Relaxed structures from a DFT study of Ni on Al's site in InAl7N8 (Cm)

They can include metastable forms and reference structures, such as a clean host or a free molecule. Learned potentials proposed many of the starting structures, and made any amorphous part.

A periodic cell (Al27In4N32Ni, charge -2, atomic moments summing to 1 μB), relaxed in r2SCAN:
64
Lattice="-5.0701 6.3149 5.4776 5.0701 6.3149 -5.4776 -5.1002 6.3149 -5.4806" pbc="T T T"
Al -0.05 11.052 -8.185
Ni -2.453 12.629 -7.604
N -0.736 9.467 -7.433
Al -2.633 9.484 -7.308
N -0.407 12.628 -7.27
Al -2.635 15.778 -7.307
N -2.995 6.316 -5.466
N 1.896 6.316 -5.471
In 5.057 6.316 -5.465
In 0.017 9.47 -5.479
N 2.121 9.475 -5.469
In -5.013 12.631 -5.532
Al -0.041 6.315 -5.442
Al -5.121 9.485 -5.439
N -3.17 9.47 -5.447
Al -0.058 12.63 -5.438
Al -5.122 15.777 -5.439
N -3.17 15.793 -5.446
N -2.97 12.632 -5.324
N -0.699 7.782 -4.483
Al -2.568 7.899 -4.52
Al 2.537 7.87 -4.473
N -5.743 8.02 -4.467
N -5.754 10.957 -4.472
Al -2.547 11.063 -4.516
Al -2.548 14.199 -4.516
N -5.755 14.305 -4.472
N -5.744 17.242 -4.467
N -0.658 11.147 -4.445
N 1.799 4.574 -2.793
N 1.796 8.059 -2.792
N -3.182 4.699 -2.717
Al -0.038 4.739 -2.731
Al -5.12 7.892 -2.707
N -3.182 7.932 -2.718
Al -0.039 7.894 -2.731
Al -5.105 11.033 -2.73
N -3.195 11.019 -2.689
Al -0.011 11.066 -2.708
Al -5.104 14.228 -2.73
N -3.194 14.244 -2.69
N -0.752 6.316 -1.973
N -5.807 9.478 -1.955
N -0.727 12.63 -1.952
N -0.604 3.144 -1.8
Al -2.508 3.158 -1.813
Al -2.663 6.315 -1.814
Al -2.51 9.474 -1.814
N -0.606 9.488 -1.799
Al -7.593 12.631 -1.819
N -5.673 12.631 -1.818
Al -2.622 12.632 -1.833
In -5.055 9.476 -0.002
N -2.95 9.471 0.008
N -3.145 6.316 0.061
Al -2.53 4.738 0.97
N -5.729 7.799 1.034
Al -2.53 7.894 0.969
Al -7.638 11.049 0.959
Al -2.534 11.077 1.004
N -5.769 11.164 0.995
N -3.169 4.776 2.788
Al -5.081 7.88 2.771
N -3.168 7.855 2.787

A periodic cell (Al27In4N32Ni, charge -2, atomic moments summing to 1 μB), relaxed in r2SCAN:
64
Lattice="-5.0701 6.3149 5.4776 5.0701 6.3149 -5.4776 -5.1002 6.3149 -5.4806" pbc="T T T"
Al -0.04 11.025 -8.175
N -0.735 9.445 -7.432
Al -2.634 9.478 -7.308
N -0.373 12.603 -7.258
Ni -2.421 12.73 -7.334
Al -2.629 15.732 -7.303
N 1.91 6.294 -5.457
In 0.01 9.452 -5.479
N 2.116 9.47 -5.482
In -5.024 12.603 -5.524
Al -0.036 6.296 -5.439
N -3.178 9.446 -5.442
Al -5.126 9.456 -5.433
Al -0.044 12.606 -5.428
Al -5.126 15.757 -5.432
N -3.177 15.764 -5.439
N -2.976 12.592 -5.316
N -0.698 7.763 -4.487
Al -2.564 7.873 -4.527
Al 2.525 7.877 -4.503
N -5.754 7.989 -4.453
N -5.75 10.928 -4.464
Al -2.543 11.026 -4.506
Al -2.545 14.17 -4.52
N -5.75 14.282 -4.465
N -5.753 17.225 -4.452
N -0.656 11.124 -4.439
N 1.815 4.585 -2.797
N 1.801 8.019 -2.821
N -3.171 4.679 -2.725
Al -0.018 4.723 -2.735
Al -5.113 7.873 -2.694
N -3.172 7.908 -2.723
Al -0.033 7.867 -2.739
Al -5.102 11.011 -2.723
N -3.192 10.997 -2.683
Al -0.005 11.04 -2.704
Al -5.101 14.205 -2.724
N -3.189 14.217 -2.689
N -0.744 6.294 -1.972
N -5.802 9.458 -1.954
N -0.722 12.608 -1.951
Al -2.501 3.139 -1.822
N -0.595 3.124 -1.799
Al -2.652 6.293 -1.815
Al -2.505 9.447 -1.813
N -0.599 9.462 -1.796
Al -7.59 12.607 -1.813
N -5.667 12.608 -1.813
Al -2.615 12.607 -1.828
In -5.061 9.447 0.001
N -2.955 9.435 0.006
N -8.071 12.605 0.013
In -0.013 12.606 0.014
N -3.138 6.292 0.062
Al -2.525 4.719 0.971
N -5.727 7.773 1.038
Al -2.525 7.864 0.971
Al -7.629 11.023 0.951
Al -2.544 11.03 0.993
N -5.762 11.141 0.992
N -3.164 4.749 2.786
N -3.165 7.834 2.786
Al -5.076 7.86 2.771

A periodic cell (Al55In8N64Ni, charge -1, atomic moments summing to 1.8 μB), relaxed in r2SCAN:
128
Lattice="-10.1702 -6.3149 -0.003 10.1702 -6.3149 0.003 0.0301 -6.3149 10.9582" pbc="T T T"
In 0.006 -12.629 0.009
In -5.068 -9.478 0.001
N -2.959 -9.474 0
Al -0.027 -9.477 0.043
N 1.925 -9.473 0.024
N -8.048 -6.314 0.005
Al -5.102 -6.315 0.035
N -3.152 -6.318 0.026
In -0.003 -6.315 0.002
N 2.107 -6.313 0.006
Al 5.061 -6.315 0.041
N 7.012 -6.318 0.024
In -5.066 -3.152 0
Al -0.025 -3.153 0.042
N 1.928 -3.156 0.027
Al -2.539 -11.053 0.975
Al 2.552 -11.049 0.959
N -0.655 -10.939 1.02
N -0.661 -8.007 1.018
Al -7.617 -7.893 0.957
Al -2.542 -7.901 0.963
Al 2.537 -7.891 0.954
Al 7.629 -7.906 0.961
N -5.739 -7.782 1.011
N 4.404 -7.781 1.002
N -5.739 -4.847 1.009
N 4.413 -4.849 1.01
Al -2.543 -4.734 0.959
Al 2.542 -4.737 0.958
N -0.661 -4.622 1.017
N -0.656 -1.691 1.019
N -3.215 -10.984 2.717
N 6.93 -8.004 2.682
Al 5.073 -7.891 2.743
Al 5.073 -11.072 2.761
Al -0.012 -11.04 2.772
N 1.916 -11.02 2.758
N -8.256 -7.921 2.756
Al -5.094 -7.878 2.76
N -3.179 -7.869 2.77
Al -0.011 -7.912 2.761
N 1.903 -7.907 2.765
Al 10.16 -7.899 2.771
N -3.181 -4.777 2.766
Al 5.086 -4.751 2.753
Al -0.012 -4.715 2.76
N 1.903 -4.72 2.766
N -0.706 -9.467 3.526
N -5.808 -6.317 3.519
N 4.375 -6.319 3.515
N -0.712 -3.157 3.523
Ni -2.482 -12.678 3.63
Al -2.6 -9.488 3.649
Al 7.561 -9.478 3.64
N -0.443 -12.62 3.689
Al 2.46 -12.628 3.657
Al -7.579 -9.473 3.654
N -5.668 -9.469 3.669
Al 2.589 -9.471 3.656
N 4.499 -9.481 3.672
Al -2.495 -6.321 3.656
N -0.572 -6.314 3.668
Al 2.494 -6.315 3.654
In -5.014 -12.626 5.452
Al -0.006 -12.623 5.521
N 1.962 -12.628 5.527
In -10.152 -9.467 5.469
N -8.039 -9.473 5.487
Al -5.088 -9.476 5.513
N -3.138 -9.464 5.512
In 0.022 -9.472 5.475
N 2.134 -9.468 5.491
Al 5.079 -9.464 5.515
N 7.031 -9.473 5.508
In -5.071 -6.314 5.47
N -2.956 -6.313 5.489
Al -0.008 -6.312 5.517
N 1.94 -6.313 5.506
N -2.94 -12.618 5.588
Al -2.512 -14.202 6.441
Al 2.566 -14.21 6.441
Al -7.599 -11.052 6.43
Al -2.509 -11.047 6.442
Al 2.568 -11.045 6.441
Al 7.647 -11.049 6.435
Al -2.522 -7.889 6.434
Al 2.573 -7.888 6.433
N -0.629 -14.1 6.503
N -0.628 -11.151 6.507
N -5.726 -10.945 6.488
N 4.448 -10.933 6.498
N -5.724 -8.008 6.495
N 4.446 -7.995 6.491
N -0.642 -7.777 6.497
N -0.643 -4.847 6.496
Al 0.013 -14.19 8.24
N -8.244 -11.069 8.24
Al 0.016 -11.066 8.241
Al 10.18 -11.068 8.24
Al -5.069 -11.033 8.228
Al 5.096 -11.03 8.239
N 7.011 -11.034 8.246
Al -5.075 -7.913 8.236
N -3.159 -7.908 8.243
Al 0.012 -7.872 8.237
N 1.928 -7.872 8.244
Al 5.1 -7.908 8.232
N -3.157 -14.235 8.255
N 1.929 -14.191 8.252
N 1.931 -11.065 8.252
N -3.157 -11.022 8.255
N -0.691 -12.628 9.003
N -5.775 -9.475 9.001
N 4.396 -9.467 9.004
N -0.689 -6.313 9.006
Al -2.473 -15.789 9.136
N -0.55 -15.788 9.146
Al 2.508 -15.788 9.135
Al -7.556 -12.628 9.133
N -5.636 -12.628 9.142
Al -2.582 -12.628 9.128
Al 2.611 -12.628 9.138
N 4.531 -12.628 9.144
Al 7.59 -12.629 9.139
Al -2.47 -9.471 9.13
N -0.547 -9.468 9.145
Al 2.509 -9.469 9.136
N -2.928 -9.481 10.947

A periodic cell (Al55In8N64Ni, charge +1, atomic moments summing to 1.7 μB), relaxed in r2SCAN:
128
Lattice="-10.1702 -6.3149 -0.003 10.1702 -6.3149 0.003 0.0301 -6.3149 10.9582" pbc="T T T"
N -2.973 -9.472 0.006
Al -0.025 -9.473 0.039
N 1.926 -9.476 0.03
N -8.056 -6.315 0.004
Al -5.113 -6.315 0.04
N -3.16 -6.315 0.028
In 0.005 -6.316 0.005
N 2.117 -6.315 0.009
Al 5.056 -6.314 0.031
N 7.008 -6.315 0.022
N -2.973 -3.159 0.005
Al -0.024 -3.158 0.038
N 1.926 -3.154 0.029
Al -2.539 -11.057 0.934
Al 7.632 -7.889 0.935
Al 2.539 -11.056 0.957
N -0.666 -10.941 1.017
N -0.662 -8.009 1.018
Al -7.631 -7.889 0.954
Al -2.54 -7.895 0.957
Al 2.542 -7.894 0.954
N -5.753 -7.78 1.02
N 4.424 -7.781 1.011
N -5.753 -4.85 1.02
N 4.423 -4.848 1.012
Al -2.539 -4.735 0.956
Al 2.542 -4.735 0.954
N -0.661 -4.622 1.018
N -0.667 -1.691 1.017
N -3.188 -11.041 2.749
Al -0.03 -11.004 2.751
N 1.886 -11.045 2.777
N -8.283 -7.901 2.772
Al -5.092 -7.871 2.755
N -3.178 -7.873 2.766
Al -0.009 -7.907 2.757
N 1.907 -7.914 2.765
Al 5.052 -7.874 2.751
N 6.984 -7.904 2.751
Al -5.091 -4.759 2.755
N -3.178 -4.757 2.766
Al 5.051 -4.752 2.753
Al -0.009 -4.723 2.757
N 1.907 -4.716 2.765
Al -0.028 -1.628 2.75
N -0.713 -9.464 3.535
N -5.796 -6.315 3.528
N 4.371 -6.314 3.522
N -0.712 -3.167 3.535
Ni -2.501 -12.631 3.661
N -0.581 -12.633 3.702
Al 2.493 -12.631 3.663
Al -7.583 -9.472 3.656
N -5.657 -9.47 3.662
Al -2.595 -9.453 3.666
Al 2.587 -9.471 3.658
N 4.514 -9.473 3.663
Al 7.577 -9.493 3.668
Al -2.488 -6.315 3.657
N -0.566 -6.315 3.667
Al 2.477 -6.314 3.654
N -2.916 -12.628 5.507
N 1.937 -12.63 5.51
In -10.136 -9.479 5.48
N -8.027 -9.474 5.487
Al -5.093 -9.465 5.514
N -3.141 -9.466 5.508
In 0.033 -9.467 5.484
N 2.144 -9.47 5.49
Al 5.079 -9.479 5.515
N 7.03 -9.478 5.51
In -5.058 -6.315 5.48
N -2.949 -6.315 5.486
Al -0.005 -6.314 5.519
N 1.951 -6.314 5.506
In 5.11 -6.314 5.457
Al -0.004 -12.631 5.57
Al 2.565 -14.213 6.445
Al -7.6 -11.054 6.434
Al 7.654 -11.059 6.441
Al 2.565 -11.046 6.445
Al -2.516 -7.885 6.438
Al 2.57 -7.888 6.437
Al -2.505 -14.247 6.451
N -0.638 -14.106 6.506
N -0.639 -11.154 6.505
Al -2.507 -11.011 6.452
N -5.707 -10.945 6.485
N 4.441 -10.937 6.495
N -5.729 -8.006 6.493
N 4.463 -7.999 6.487
N -0.639 -7.78 6.496
N -0.639 -4.849 6.497
N -3.158 -14.226 8.242
N 1.924 -14.192 8.249
Al 5.092 -14.226 8.239
N -8.241 -11.069 8.239
N 1.923 -11.068 8.248
Al -5.073 -11.036 8.239
N -3.158 -11.033 8.243
Al 5.093 -11.033 8.238
N 7.008 -11.034 8.244
N -3.162 -7.911 8.241
Al 0.012 -7.875 8.238
N 1.93 -7.875 8.242
Al 5.097 -7.908 8.241
Al 0.011 -4.755 8.238
Al 0.012 -14.195 8.252
Al 0.011 -11.066 8.252
N -0.691 -12.63 9.008
N -5.777 -9.475 8.998
N 4.393 -9.469 9
N -0.69 -6.315 9.005
Al -2.474 -15.794 9.134
N -0.554 -15.79 9.15
Al 2.505 -15.79 9.135
Al -7.559 -12.629 9.131
N -5.638 -12.63 9.144
Al -2.58 -12.63 9.137
Al 2.609 -12.63 9.137
N 4.529 -12.629 9.143
Al 7.59 -12.63 9.129
Al -2.474 -9.466 9.134
N -0.554 -9.47 9.149
Al 2.504 -9.47 9.134
In -5.055 -15.782 10.954
In -10.134 -12.631 10.954
In -5.055 -9.478 10.955

A periodic cell (Al55In8N64Ni, charge -2, atomic moments summing to 1 μB), relaxed in r2SCAN:
128
Lattice="-10.1702 -6.3149 -0.003 10.1702 -6.3149 0.003 0.0301 -6.3149 10.9582" pbc="T T T"
In 0.008 -12.631 0.014
In -5.053 -9.488 0.005
Al -0.034 -9.484 0.042
N 1.92 -9.479 0.021
N -8.043 -6.317 0.002
Al -5.096 -6.316 0.032
N -3.148 -6.314 0.023
In -0.017 -6.318 -0.001
N 2.091 -6.317 0
Al 5.059 -6.315 0.038
N 7.006 -6.314 0.011
Al -0.026 -3.153 0.042
N 1.925 -3.157 0.02
In -5.058 -3.148 0.002
Al 2.525 -7.894 0.949
Al -2.549 -11.052 0.99
Al 2.555 -11.05 0.961
N -0.657 -10.942 1.018
N -0.664 -8.011 1.017
Al -7.613 -7.899 0.956
Al -2.549 -7.905 0.964
Al 7.629 -7.892 0.959
N -5.733 -7.785 1.004
N 4.385 -7.78 0.989
N 4.392 -4.854 0.995
N -5.733 -4.847 1.007
Al -2.546 -4.725 0.967
Al 2.533 -4.741 0.951
N -0.662 -4.624 1.014
N -0.654 -1.694 1.018
N 6.891 -8.048 2.63
N -3.262 -10.907 2.662
N -8.249 -7.935 2.745
Al 5.063 -7.884 2.731
Al 5.093 -4.745 2.738
Al -0.021 -14.212 2.781
Al -0.028 -11.053 2.776
Al 5.077 -11.065 2.764
N 1.916 -11.014 2.75
Al -5.098 -7.879 2.761
Al -0.019 -7.919 2.761
N 1.895 -7.91 2.761
N -3.183 -7.848 2.77
N -3.177 -4.764 2.774
Al -0.009 -4.728 2.756
N 1.901 -4.727 2.76
N -0.714 -9.469 3.522
N -5.821 -6.313 3.513
N 4.364 -6.315 3.506
N -0.691 -3.181 3.516
Al -7.582 -9.475 3.65
Al -2.617 -9.499 3.63
Al 2.491 -6.317 3.649
Ni -2.377 -12.975 3.721
N -0.35 -12.628 3.7
Al 2.431 -12.632 3.655
N -5.681 -9.465 3.673
Al 2.586 -9.475 3.653
N 4.489 -9.477 3.671
Al 7.58 -9.428 3.652
Al -2.501 -6.31 3.654
N -0.574 -6.32 3.668
In -4.986 -12.622 5.424
Al -0.004 -12.63 5.521
N 1.978 -12.63 5.541
N -8.041 -9.477 5.487
Al -5.089 -9.481 5.507
N -3.14 -9.462 5.509
In 0.016 -9.477 5.467
N 2.131 -9.469 5.49
Al 5.081 -9.462 5.511
N 7.024 -9.488 5.518
In -5.079 -6.314 5.462
N -2.96 -6.315 5.489
Al -0.012 -6.315 5.514
N 1.936 -6.315 5.502
In 0.015 -3.152 5.468
N -2.938 -12.613 5.636
Al -2.5 -14.2 6.415
Al 2.571 -14.214 6.439
Al -7.595 -11.056 6.424
Al 7.642 -11.052 6.432
Al -2.507 -11.046 6.438
Al 2.57 -11.047 6.439
Al -2.526 -7.893 6.427
Al 2.578 -7.888 6.426
N -0.614 -14.106 6.514
N -0.621 -11.152 6.51
N -5.727 -10.951 6.482
N 4.448 -10.931 6.497
N -5.721 -8.012 6.494
N 4.447 -7.987 6.481
N -0.644 -7.78 6.495
N -0.645 -4.85 6.495
N -3.15 -14.241 8.249
Al 0.018 -14.195 8.243
N -8.24 -11.074 8.237
Al 0.018 -11.065 8.241
Al -5.065 -11.034 8.22
Al 5.097 -11.029 8.236
N 7.012 -11.038 8.243
Al -5.074 -7.915 8.233
N -3.158 -7.908 8.239
Al 0.014 -7.874 8.233
N 1.931 -7.874 8.24
Al 5.111 -7.91 8.22
Al 0.013 -4.757 8.233
N 1.934 -14.196 8.253
N 1.933 -11.065 8.252
N -3.155 -11.017 8.258
N -0.689 -12.63 8.998
N -5.773 -9.478 9
N 4.4 -9.466 9.003
N -0.685 -6.316 9.006
Al -2.47 -15.787 9.126
N -0.545 -15.794 9.143
Al 2.51 -15.793 9.135
Al -7.55 -12.631 9.13
N -5.63 -12.63 9.137
Al -2.583 -12.631 9.118
Al 2.609 -12.63 9.136
N 4.527 -12.629 9.138
Al 7.591 -12.628 9.137
Al -2.469 -9.472 9.127
N -0.545 -9.467 9.143
Al 2.514 -9.469 9.134
N -2.918 -15.783 10.938
N -2.921 -9.479 10.938

A periodic cell (Al55In8N64Ni, atomic moments summing to 2.6 μB), relaxed in r2SCAN:
128
Lattice="-10.1702 -6.3149 -0.003 10.1702 -6.3149 0.003 0.0301 -6.3149 10.9582" pbc="T T T"
In -5.077 -9.475 0
N -2.966 -9.474 0.007
Al -0.024 -9.472 0.037
N 1.928 -9.474 0.028
In -10.16 -6.315 0
N -8.049 -6.315 0.006
Al -5.106 -6.315 0.037
N -3.154 -6.315 0.028
In 0.002 -6.315 0.001
N 2.112 -6.315 0.008
Al 5.061 -6.314 0.039
N 7.014 -6.315 0.025
In -5.077 -3.156 0
N -2.966 -3.155 0.007
Al -0.024 -3.157 0.037
N 1.927 -3.156 0.027
Al -2.53 -11.056 0.952
Al 2.553 -11.052 0.957
N -0.654 -10.938 1.015
N -0.658 -8.008 1.017
Al -7.617 -7.893 0.954
Al -2.537 -7.897 0.958
Al 2.544 -7.893 0.955
Al 7.639 -7.889 0.957
N -5.739 -7.781 1.015
N 4.42 -7.78 1.013
N -5.74 -4.848 1.015
N 4.42 -4.85 1.014
Al -2.537 -4.733 0.958
Al 2.544 -4.736 0.955
N -0.658 -4.622 1.017
N -0.655 -1.692 1.016
N -3.203 -11.027 2.738
N 6.967 -7.918 2.743
Al 5.075 -11.069 2.763
Al -0.011 -11.028 2.758
N 1.907 -11.03 2.763
N -8.264 -7.916 2.759
Al -5.095 -7.875 2.76
N -3.179 -7.872 2.767
Al -0.01 -7.91 2.759
N 1.905 -7.912 2.764
Al 5.063 -7.875 2.757
N -3.179 -4.757 2.766
Al 5.063 -4.754 2.757
Al -0.01 -4.719 2.759
N 1.906 -4.718 2.765
Al -0.012 -1.601 2.759
N -0.709 -9.469 3.528
N -5.801 -6.315 3.525
N 4.368 -6.315 3.524
N -0.709 -3.16 3.528
Ni -2.483 -12.629 3.646
N -0.511 -12.629 3.68
Al 2.478 -12.631 3.655
Al -7.58 -9.472 3.654
N -5.662 -9.471 3.665
Al -2.596 -9.468 3.655
Al 2.59 -9.473 3.657
N 4.508 -9.473 3.668
Al 7.574 -9.477 3.659
Al -2.493 -6.315 3.655
N -0.572 -6.315 3.667
Al 2.481 -6.315 3.655
In -5.055 -12.63 5.463
N -2.946 -12.63 5.527
Al 0.001 -12.63 5.534
N 1.954 -12.63 5.516
In -10.143 -9.473 5.475
N -8.034 -9.474 5.488
Al -5.091 -9.473 5.514
N -3.138 -9.468 5.507
In 0.027 -9.474 5.478
N 2.136 -9.471 5.49
Al 5.079 -9.471 5.516
N 7.032 -9.478 5.511
In -5.065 -6.316 5.475
N -2.952 -6.315 5.487
Al -0.009 -6.315 5.518
N 1.942 -6.315 5.508
Al -2.511 -14.223 6.44
Al 2.57 -14.212 6.44
Al -7.6 -11.053 6.433
Al 7.652 -11.056 6.44
Al -2.512 -11.036 6.44
Al 2.57 -11.048 6.44
Al -2.518 -7.889 6.437
Al 2.571 -7.892 6.436
N -0.636 -14.1 6.501
N -0.637 -11.161 6.501
N -5.721 -10.941 6.49
N 4.448 -10.937 6.497
N -5.722 -8.008 6.495
N 4.449 -8.003 6.493
N -0.64 -7.782 6.496
N -0.64 -4.848 6.496
N -3.159 -14.23 8.245
Al 0.011 -14.192 8.243
N 1.926 -14.191 8.247
Al 5.094 -14.227 8.241
N -8.244 -11.071 8.24
Al 0.01 -11.068 8.242
N 1.925 -11.069 8.247
Al -5.075 -11.034 8.234
N -3.159 -11.03 8.245
Al 5.094 -11.032 8.24
N 7.01 -11.034 8.246
N -3.161 -7.912 8.243
Al 0.01 -7.874 8.238
N 1.926 -7.875 8.244
Al 5.095 -7.911 8.237
Al 0.01 -4.756 8.238
N -0.692 -12.63 9.004
N -5.776 -9.474 9.004
N 4.394 -9.471 9.006
N -0.692 -6.315 9.007
Al -2.475 -15.79 9.136
N -0.555 -15.789 9.144
Al 2.505 -15.789 9.134
Al -7.558 -12.63 9.132
N -5.637 -12.63 9.142
Al -2.582 -12.63 9.132
Al 2.61 -12.63 9.136
N 4.53 -12.63 9.145
Al 7.589 -12.63 9.134
Al -2.475 -9.47 9.136
N -0.555 -9.47 9.144
Al 2.505 -9.472 9.134

A periodic cell (Al55In8N64Ni, charge +2, atomic moments summing to 1 μB), relaxed in r2SCAN:
128
Lattice="-10.1702 -6.3149 -0.003 10.1702 -6.3149 0.003 0.0301 -6.3149 10.9582" pbc="T T T"
In -5.087 -9.468 -0.002
N -2.972 -9.472 0.005
Al -0.025 -9.472 0.035
N 1.925 -9.476 0.031
N -8.053 -6.315 0.003
Al -5.113 -6.315 0.036
N -3.161 -6.315 0.029
In 0.004 -6.316 0.006
N 2.123 -6.315 0.01
Al 5.056 -6.315 0.032
N 7.006 -6.315 0.019
In -5.086 -3.163 -0.002
N -2.972 -3.159 0.004
Al -0.025 -3.159 0.035
N 1.925 -3.153 0.03
Al -2.54 -11.062 0.931
Al 7.631 -7.884 0.932
Al 2.538 -11.054 0.959
N -0.668 -10.943 1.012
N -0.662 -8.009 1.015
Al -7.632 -7.89 0.956
Al -2.542 -7.892 0.958
Al 2.536 -7.898 0.96
N -5.753 -7.78 1.018
N 4.422 -7.782 1.01
N -5.753 -4.85 1.018
N 4.422 -4.848 1.01
Al -2.541 -4.737 0.957
Al 2.535 -4.73 0.96
N -0.661 -4.622 1.015
N -0.668 -1.688 1.011
Al -0.031 -11.002 2.75
Al -0.029 -1.63 2.749
N -3.191 -11.052 2.754
Al 5.073 -11.069 2.761
N 1.882 -11.043 2.774
N -8.288 -7.902 2.77
Al -5.098 -7.876 2.759
N -3.183 -7.876 2.764
Al -0.015 -7.906 2.759
N 1.902 -7.915 2.766
Al 5.046 -7.876 2.757
N 6.982 -7.893 2.756
N -3.183 -4.754 2.763
Al 5.045 -4.752 2.759
Al -0.014 -4.726 2.758
N 1.903 -4.714 2.766
N -0.716 -9.464 3.532
N -5.801 -6.315 3.524
N 4.364 -6.315 3.524
N -0.715 -3.167 3.531
Ni -2.499 -12.631 3.657
N -0.591 -12.632 3.7
Al 2.483 -12.63 3.663
Al -7.587 -9.471 3.655
N -5.661 -9.473 3.665
Al -2.598 -9.454 3.668
Al 2.582 -9.473 3.658
N 4.51 -9.47 3.666
Al 7.574 -9.491 3.671
Al -2.493 -6.315 3.652
N -0.571 -6.315 3.667
Al 2.467 -6.315 3.655
N -2.916 -12.628 5.486
N 1.933 -12.63 5.51
In -10.139 -9.48 5.477
N -8.028 -9.474 5.486
Al -5.093 -9.466 5.515
N -3.143 -9.466 5.507
In 0.03 -9.466 5.48
N 2.142 -9.47 5.489
Al 5.078 -9.478 5.517
N 7.028 -9.478 5.51
In -5.062 -6.315 5.479
N -2.951 -6.314 5.481
Al -0.007 -6.315 5.519
N 1.948 -6.315 5.508
In 5.108 -6.314 5.458
Al -0.002 -12.631 5.572
Al -2.501 -14.253 6.447
Al 2.563 -14.212 6.443
Al -7.605 -11.054 6.434
Al 7.651 -11.06 6.439
Al -2.503 -11.005 6.448
Al 2.563 -11.047 6.442
Al -2.52 -7.884 6.436
Al 2.564 -7.889 6.437
N -0.637 -14.109 6.505
N -0.638 -11.152 6.504
N -5.713 -10.944 6.486
N 4.44 -10.938 6.495
N -5.73 -8.006 6.493
N 4.458 -8.001 6.489
N -0.642 -7.78 6.496
N -0.642 -4.85 6.496
N -3.156 -14.22 8.239
N 1.926 -14.192 8.247
Al 5.095 -14.224 8.239
N -8.24 -11.069 8.239
N 1.926 -11.067 8.246
Al -5.072 -11.039 8.238
N -3.156 -11.039 8.239
Al 5.096 -11.036 8.238
N 7.011 -11.031 8.243
N -3.159 -7.913 8.24
Al 0.013 -7.874 8.237
N 1.931 -7.875 8.242
Al 5.099 -7.905 8.241
Al 0.013 -4.756 8.237
Al 0.013 -14.197 8.252
Al 0.013 -11.063 8.252
N -0.683 -12.63 9.007
N -5.776 -9.475 8.996
N 4.395 -9.469 8.998
N -0.692 -6.315 9.003
Al -2.473 -15.792 9.131
N -0.555 -15.793 9.147
Al 2.5 -15.789 9.135
Al -7.56 -12.629 9.129
N -5.638 -12.63 9.142
Al -2.575 -12.629 9.139
Al 2.608 -12.629 9.132
N 4.529 -12.629 9.145
Al 7.586 -12.63 9.126
Al -2.473 -9.468 9.131
N -0.554 -9.467 9.146
Al 2.5 -9.47 9.135
In -10.133 -12.631 10.952

A periodic cell (Al27In4N32Ni, charge +2, net moment 1 μB), relaxed in HSE06:
64
Lattice="-5.0701 6.3149 5.4776 5.0701 6.3149 -5.4776 -5.1002 6.3149 -5.4806" pbc="T T T"
Al -0.051 10.993 -8.224
N -0.739 9.466 -7.429
Al -2.608 9.454 -7.269
Ni -2.527 12.631 -7.286
N -0.633 12.631 -7.255
Al -2.608 15.808 -7.269
N -2.98 6.316 -5.478
Al -0.044 6.316 -5.45
N 1.909 6.316 -5.464
In 0.004 9.47 -5.482
N 2.108 9.473 -5.465
N -2.93 12.631 -5.483
Al -5.123 9.473 -5.447
N -3.172 9.472 -5.446
Al -0.025 12.631 -5.374
Al -5.123 15.789 -5.447
N -3.171 15.791 -5.446
Al 2.547 7.877 -4.571
N -0.678 7.787 -4.472
Al -2.564 7.882 -4.522
N -5.759 7.999 -4.477
N -5.74 10.951 -4.475
Al -2.535 11.001 -4.492
N -0.673 11.148 -4.46
N -5.74 14.311 -4.475
Al -2.536 14.261 -4.492
N -5.759 17.263 -4.477
N -3.213 4.733 -2.702
Al -0.076 4.765 -2.729
N 1.891 4.795 -2.725
N 1.891 7.837 -2.724
N -3.212 7.9 -2.703
Al -0.076 7.868 -2.729
Al -5.121 7.954 -2.747
Al -5.105 11.045 -2.721
N -3.19 11.032 -2.711
Al -0.025 11.066 -2.714
Al -5.105 14.217 -2.722
N -3.19 14.231 -2.711
N -5.809 9.482 -1.951
N -0.717 12.631 -1.957
N -0.734 6.316 -1.945
Al -2.511 3.163 -1.822
N -0.579 3.172 -1.816
Al -2.624 6.316 -1.811
Al -2.511 9.47 -1.823
N -0.579 9.461 -1.816
Al -7.58 12.631 -1.824
N -5.669 12.631 -1.819
Al -2.606 12.631 -1.834
N -3.161 6.316 0.036
In 0.002 6.317 -0.011
In -5.066 9.477 -0.005
N -2.961 9.475 0.013
In -10.149 12.631 -0.016
Al -2.523 11.07 0.907
Al -2.535 4.735 0.959
N -5.744 7.799 1.017
Al -2.535 7.897 0.959
Al -7.633 11.065 0.957
N -5.748 11.161 1.005
N -3.176 4.742 2.766
Al -5.095 7.881 2.764
N -3.176 7.891 2.765

A periodic cell (Al27In4N32Ni, charge +1, net moment 2 μB), relaxed in HSE06:
64
Lattice="-5.0701 6.3149 5.4776 5.0701 6.3149 -5.4776 -5.1002 6.3149 -5.4806" pbc="T T T"
Al -0.059 10.999 -8.217
N -0.74 9.46 -7.433
Al -2.624 9.457 -7.298
Ni -2.537 12.631 -7.313
N -0.611 12.631 -7.26
Al -2.624 15.804 -7.298
N -2.982 6.315 -5.475
N 1.914 6.316 -5.457
N -3.171 9.469 -5.452
In 0.003 9.466 -5.487
N 2.109 9.478 -5.474
N -2.93 12.63 -5.463
N -3.171 15.792 -5.452
Al -0.041 6.315 -5.442
Al -5.124 9.473 -5.449
Al -0.024 12.63 -5.388
Al -5.124 15.787 -5.449
N -0.677 7.788 -4.47
Al -2.56 7.887 -4.527
Al 2.538 7.891 -4.547
N -5.759 8.001 -4.477
N -5.738 10.955 -4.479
Al -2.536 11.013 -4.506
N -0.667 11.149 -4.464
Al -2.536 14.248 -4.505
N -5.738 14.306 -4.479
N -5.759 17.26 -4.477
N -3.212 4.734 -2.71
N 1.891 4.735 -2.731
Al -0.044 4.755 -2.729
Al -5.128 7.947 -2.739
N -3.212 7.897 -2.71
Al -0.044 7.876 -2.729
N 1.891 7.896 -2.731
Al -5.105 11.044 -2.724
N -3.189 11.03 -2.714
Al -0.02 11.066 -2.717
Al -5.105 14.217 -2.724
N -3.189 14.23 -2.714
N -0.726 6.315 -1.957
N -5.809 9.485 -1.955
N -0.718 12.63 -1.959
Al -2.512 3.165 -1.827
N -0.586 3.165 -1.818
Al -2.617 6.316 -1.818
Al -2.512 9.466 -1.827
N -0.586 9.465 -1.818
Al -7.585 12.631 -1.828
N -5.666 12.63 -1.816
Al -2.608 12.63 -1.832
N -3.154 6.315 0.033
In 0.015 6.316 -0.026
In -5.067 9.48 -0.01
N -2.961 9.468 0.004
In -10.155 12.63 -0.014
Al -2.533 11.056 0.931
Al -2.533 4.735 0.959
N -5.737 7.797 1.013
Al -2.533 7.896 0.958
Al -7.63 11.059 0.951
N -5.747 11.157 1.008
N -3.174 4.757 2.764
Al -5.09 7.88 2.761
N -3.174 7.874 2.764
